Relaxed point defects in PdAsSe2Cu (P21/c)

Each is one defect in a periodic cell, named by the atoms that it adds and removes. Nearby atoms may have rearranged, and its site needn't be the most stable one. Unless it was free, the lattice is the bulk crystal's, which may come from another functional.

One Se vacancy (As12Cu12Pd12Se23), relaxed in r2SCAN:
59
Lattice="8.1991 4.3966 -0.2939 -8.1991 8.7932 0.2939 -10.2275 21.9831 12.5779" pbc="T T T"
As 5.981 5.529 -0.19
As 2.054 7.501 -0.016
Pd 3.941 4.203 0.132
Pd -0.122 8.749 0.158
Pd -8.191 8.832 0.323
As 1.864 2.99 0.484
As -2.235 9.958 0.675
Se 3.102 10.458 1.287
Se -1.384 2.934 1.595
Se 2.906 5.92 1.636
Se -1.142 7.07 1.669
Se -0.806 11.64 1.738
Cu 0.665 5.621 2.226
Cu 0.999 10.141 2.274
Cu -7.544 10.591 2.472
Cu -1.724 7.859 3.827
Cu -1.641 12.356 3.821
Cu -1.67 16.569 3.899
Se 0.097 13.972 4.316
Se 4.301 12.52 4.371
Se -8.166 18.22 4.648
Se -3.798 12.567 4.674
Se -8.185 13.804 4.717
Se -3.863 16.929 4.68
As 1.17 16.714 6.021
Pd -0.89 15.387 6.19
As -7.1 21.124 6.24
As -2.998 14.138 6.336
Pd -5.046 15.416 6.311
As -7.098 16.689 6.292
As -3.059 18.49 6.329
Pd -5.093 19.801 6.323
Pd -9.165 15.374 6.43
Pd -9.171 19.81 6.427
As -11.221 18.473 6.586
Pd -13.208 19.818 6.598
Se -1.857 16.947 7.912
Se -1.928 21.318 7.856
Se -6.238 22.667 7.908
Se -6.352 18.287 7.955
Se -10.233 21.349 8.286
Se -14.388 22.672 8.251
Cu -8.399 22.793 8.83
Cu -8.357 27.341 8.753
Cu -8.495 18.562 8.856
Cu -3.104 25.01 10.058
Cu -10.998 25.075 10.245
Cu -10.791 29.43 10.331
Se -4.894 20.535 10.441
Se -1.299 23.524 10.644
Se -9.078 27.894 10.928
Pd -6.703 22.203 11.001
Se -13.189 24.673 10.984
Se -9.016 23.594 11.086
Se -5.184 24.492 11.138
As -12.407 27.714 12.388
Pd -10.303 26.372 12.514
As -16.336 29.53 12.513
Pd -14.35 26.348 12.576
